Relaxed crystal structures

La2CoTiO6 (P21/c), relaxed in r2SCAN+U:
{"group": "P2_1/c", "cell": {"a": 5.561, "b": 5.64, "c": 9.644, "beta": 125.1}, "sites": [["La", "4e", 0.2578, 0.0412, 0.7494], ["Co", "2a", 0, 0, 0], ["Ti", "2d", 0.5, 0, 0.5], ["O", "4e", 0.1771, 0.0213, 0.2587], ["O", "4e", 0.2614, 0.7025, 0.0418], ["O", "4e", 0.3445, 0.2192, 0.0452]]}

Co(IO3)2 (P3), relaxed in r2SCAN+U:
{"group": "P3", "cell": {"a": 5.619, "c": 4.751}, "sites": [["Co", "1a", 0, 0, 0.088], ["I", "1b", "1/3", "2/3", 0.0513], ["I", "1c", "2/3", "1/3", 0.5143], ["O", "3d", 0.2552, 0.3532, 0.861], ["O", "3d", 0.7287, 0.6423, 0.3285]]}

CaCo3Ti4O12 (Im-3), relaxed in r2SCAN+U:
{"group": "Im-3", "cell": {"a": 7.448}, "sites": [["Ca", "2a", 0, 0, 0], ["Co", "6b", 0, 0.5, 0.5], ["Ti", "8c", 0.25, 0.25, 0.25], ["O", "24g", 0, 0.2995, 0.1846]]}

La4Co3WO12 (P21/c), relaxed in r2SCAN+U:
{"group": "P2_1/n", "cell": {"a": 8.091, "b": 7.934, "c": 7.987, "beta": 92.33}, "sites": [["W", "2a", 0, 0, 0], ["Co", "2d", 0, 0, 0.5], ["Co", "2c", 0.5, 0, 0.5], ["Co", "2b", 0.5, 0, 0], ["La", "4e", 0.206, 0.26, 0.2755], ["La", "4e", 0.2294, 0.2649, 0.781], ["O", "4e", 0.9679, 0.2324, 0.9454], ["O", "4e", 0.9567, 0.0444, 0.23], ["O", "4e", 0.23, 0.0431, 0.0466], ["O", "4e", 0.5635, 0.2495, 0.0331], ["O", "4e", 0.4472, 0.0544, 0.75], ["O", "4e", 0.7506, 0.0541, 0.5481]]}

Ac4Co3WO12 (P21/c), relaxed in r2SCAN+U:
{"group": "P2_1/n", "cell": {"a": 8.183, "b": 8.093, "c": 8.119, "beta": 90.87}, "sites": [["W", "2a", 0, 0, 0], ["Co", "2d", 0, 0, 0.5], ["Co", "2c", 0.5, 0, 0.5], ["Co", "2b", 0.5, 0, 0], ["Ac", "4e", 0.2172, 0.2587, 0.2688], ["Ac", "4e", 0.2332, 0.2641, 0.7701], ["O", "4e", 0.9709, 0.2312, 0.9615], ["O", "4e", 0.9663, 0.0327, 0.2308], ["O", "4e", 0.2294, 0.0354, 0.0344], ["O", "4e", 0.5497, 0.2491, 0.0269], ["O", "4e", 0.9584, 0.4555, 0.25], ["O", "4e", 0.7499, 0.0447, 0.5369]]}

Ac4Co3MoO12 (P21/c), relaxed in r2SCAN+U:
{"group": "P2_1/n", "cell": {"a": 8.16, "b": 8.077, "c": 8.097, "beta": 90.75}, "sites": [["Mo", "2a", 0, 0, 0], ["Co", "2d", 0, 0, 0.5], ["Co", "2c", 0.5, 0, 0.5], ["Co", "2b", 0.5, 0, 0], ["Ac", "4e", 0.2191, 0.2576, 0.2682], ["Ac", "4e", 0.234, 0.2627, 0.7695], ["O", "4e", 0.9715, 0.2318, 0.9627], ["O", "4e", 0.967, 0.0319, 0.2317], ["O", "4e", 0.2301, 0.0345, 0.0336], ["O", "4e", 0.5486, 0.2492, 0.0268], ["O", "4e", 0.9596, 0.4564, 0.2499], ["O", "4e", 0.75, 0.0439, 0.5364]]}

Sr4Co3IO12 (R-3), relaxed in r2SCAN+U:
{"group": "R-3", "cell": {"a": 11.233, "c": 13.54}, "sites": [["I", "3a", 0, 0, 0], ["I", "3b", 0, 0, 0.5], ["Co", "9e", 0.5, 0, 0], ["Co", "9d", 0.5, 0, 0.5], ["Sr", "6c", 0, 0, 0.2501], ["Sr", "18f", 0.5072, -0.0005, 0.2507], ["O", "18f", 0.1534, 0.1049, 0.0792], ["O", "18f", 0.154, 0.0506, 0.5788], ["O", "18f", 0.9856, 0.7262, 0.2465], ["O", "18f", 0.3206, 0.4284, 0.4115]]}

La4Co3AlO12 (R-3c), relaxed in r2SCAN+U:
{"group": "R-3c", "cell": {"a": 10.824, "c": 13.093}, "sites": [["La", "6a", 0, 0, 0.25], ["La", "18e", 0.4989, 0, 0.25], ["Co", "18d", 0.5, 0, 0], ["Al", "6b", 0, 0, 0], ["O", "18e", 0.2258, 0, 0.25], ["O", "18e", 0.7252, 0, 0.25], ["O", "36f", 0.0617, 0.1654, 0.9173]]}

Ac4Co3GaO12 (P-1), relaxed in r2SCAN+U:
{"group": "P-1", "cell": {"a": 7.862, "b": 7.877, "c": 7.966, "alpha": 89.58, "beta": 89.84, "gamma": 89.77}, "sites": [["Co", "1a", 0, 0, 0], ["Co", "1b", 0, 0, 0.5], ["Co", "1c", 0, 0.5, 0], ["Co", "1e", 0.5, 0.5, 0], ["Co", "1f", 0.5, 0, 0.5], ["Co", "1h", 0.5, 0.5, 0.5], ["Ga", "1d", 0.5, 0, 0], ["Ga", "1g", 0, 0.5, 0.5], ["Ac", "2i", 0.2478, 0.7498, 0.2498], ["Ac", "2i", 0.2486, 0.2498, 0.75], ["Ac", "2i", 0.2491, 0.2513, 0.2516], ["Ac", "2i", 0.2491, 0.7496, 0.749], ["O", "2i", 0.0174, 0.2455, 0.498], ["O", "2i", 0.02, 0.5027, 0.2621], ["O", "2i", 0.0218, 0.743, 0.9977], ["O", "2i", 0.0237, 0.0028, 0.7617], ["O", "2i", 0.2409, 0.9829, 0.4757], ["O", "2i", 0.2457, 0.4799, 0.9804], ["O", "2i", 0.2555, 0.0194, 0.0257], ["O", "2i", 0.2551, 0.5156, 0.5212], ["O", "2i", 0.4745, 0.0001, 0.7561], ["O", "2i", 0.4803, 0.501, 0.2561], ["O", "2i", 0.4806, 0.7415, 0.9998], ["O", "2i", 0.4831, 0.2383, 0.499]]}
